Relaxed structures: P-3m1 Er2O2Se(0001) on P63/mmc WSe2(0001)

3 cells of Er2O2Se(0001) on 4 of WSe2(0001), with [01-10] along [11-20]; the film is strained by +1.1% and +1.1% in the plane and −0.8% along its normal. The learned potential PET-MAD placed the film on the substrate, for up to three pairs of terminations. DFT then relaxed up to 6 Å on each side of the interface, with the rest of the substrate held and the rest of the film rigid, and the same atoms of each slab alone.

The interface (18 Er, 18 O, 41 Se and 16 W atoms), relaxed in r2SCAN+rVV10:
93
Lattice="6.5986 0 0 -3.2993 5.7146 0 0 0 60.48" pbc="T T F"
Se 1.656 0.946 7.905
Se 4.955 0.946 7.905
Se 0.006 3.803 7.905
Se 3.306 3.803 7.905
W 0.004 1.898 9.569
W 3.303 1.898 9.569
W -1.646 4.755 9.569
W 1.653 4.755 9.569
Se 1.653 0.945 11.229
Se 4.953 0.945 11.229
Se 0.004 3.803 11.229
Se 3.303 3.803 11.229
Se 0 1.905 14.545
Se 3.299 1.905 14.545
Se -1.65 4.762 14.545
Se 1.65 4.762 14.545
W 1.65 0.952 16.211
W 4.949 0.952 16.211
W 0 3.81 16.211
W 3.299 3.81 16.211
Se 0 1.905 17.878
Se 3.299 1.905 17.878
Se -1.65 4.762 17.878
Se 1.65 4.762 17.878
Se 1.65 0.952 21.087
Se 4.949 0.952 21.087
Se 0 3.81 21.087
Se 3.299 3.81 21.087
W 0 1.905 22.753
W 3.299 1.905 22.753
W -1.65 4.762 22.753
W 1.65 4.762 22.753
Se 1.65 0.952 24.419
Se 4.949 0.952 24.419
Se 0 3.81 24.419
Se 3.299 3.81 24.419
Se 0.003 1.908 27.705
Se 3.302 1.891 27.705
Se -1.661 4.756 27.705
Se 1.648 4.757 27.703
W 1.648 0.947 29.371
W 4.958 0.944 29.371
W -0.005 3.815 29.371
W 3.29 3.796 29.371
Se 0.008 1.919 31.036
Se 3.309 1.881 31.035
Se -1.673 4.755 31.036
Se 1.648 4.756 31.044
O 6.063 0.911 34.026
O 2.763 2.849 34.027
O -0.507 4.737 34.026
Er 3.874 0.925 34.558
Er 0.574 2.835 34.557
Er -2.729 4.738 34.556
Se 1.673 0.927 36.5
Se -1.626 2.832 36.5
Se 1.673 4.737 36.505
Er -0.526 0.927 38.444
Er 2.773 2.832 38.444
Er -0.526 4.737 38.444
O 3.873 0.927 38.99
O 0.574 2.832 38.99
O -2.726 4.737 38.99
O -0.527 0.928 40.67
O 2.772 2.833 40.67
O -0.527 4.738 40.67
Er 3.873 0.928 41.216
Er 0.573 2.833 41.216
Er -2.726 4.738 41.216
Se 1.673 0.927 43.161
Se -1.626 2.832 43.161
Se 1.673 4.736 43.161
Er -0.526 0.927 45.106
Er 2.773 2.832 45.106
Er -0.526 4.737 45.106
O 3.873 0.927 45.652
O 0.574 2.832 45.652
O -2.726 4.737 45.652
O -0.527 0.928 47.331
O 2.772 2.833 47.331
O -0.527 4.738 47.331
Er 3.869 0.926 47.911
Er 0.569 2.831 47.911
Er -2.73 4.736 47.911
Se 1.672 0.927 49.904
Se -1.627 2.832 49.904
Se 1.672 4.737 49.904
Er -0.528 0.924 51.897
Er 2.771 2.829 51.897
Er -0.528 4.733 51.897
O 3.873 0.925 52.466
O 0.573 2.83 52.466
O -2.726 4.735 52.466

The strained slab of P-3m1 Er2O2Se(0001) alone (18 Er, 18 O and 9 Se atoms), relaxed in r2SCAN+rVV10:
45
Lattice="6.5986 0 0 -3.2993 5.7146 0 0 0 32" pbc="T T F"
O -0.525 0.925 6.839
O 2.774 2.83 6.839
O -0.524 4.735 6.839
Er 3.874 0.925 7.393
Er 0.575 2.831 7.393
Er -2.724 4.736 7.393
Se 1.675 0.925 9.337
Se -1.624 2.83 9.337
Se 1.675 4.735 9.337
Er -0.524 0.925 11.285
Er 2.775 2.83 11.285
Er -0.524 4.735 11.285
O 3.875 0.925 11.831
O 0.576 2.83 11.831
O -2.724 4.735 11.831
O -0.525 0.926 13.511
O 2.774 2.831 13.511
O -0.525 4.736 13.511
Er 3.874 0.926 14.057
Er 0.575 2.831 14.057
Er -2.724 4.736 14.057
Se 1.675 0.924 16.002
Se -1.624 2.829 16.002
Se 1.675 4.734 16.002
Er -0.524 0.925 17.947
Er 2.775 2.829 17.947
Er -0.524 4.734 17.947
O 3.875 0.925 18.493
O 0.576 2.83 18.493
O -2.724 4.735 18.493
O -0.525 0.926 20.173
O 2.774 2.831 20.173
O -0.525 4.736 20.173
Er 3.871 0.924 20.752
Er 0.571 2.829 20.752
Er -2.728 4.734 20.752
Se 1.674 0.925 22.745
Se -1.625 2.83 22.745
Se 1.674 4.734 22.745
Er -0.526 0.922 24.738
Er 2.773 2.826 24.738
Er -0.526 4.731 24.738
O 3.875 0.923 25.307
O 0.575 2.828 25.307
O -2.724 4.733 25.307
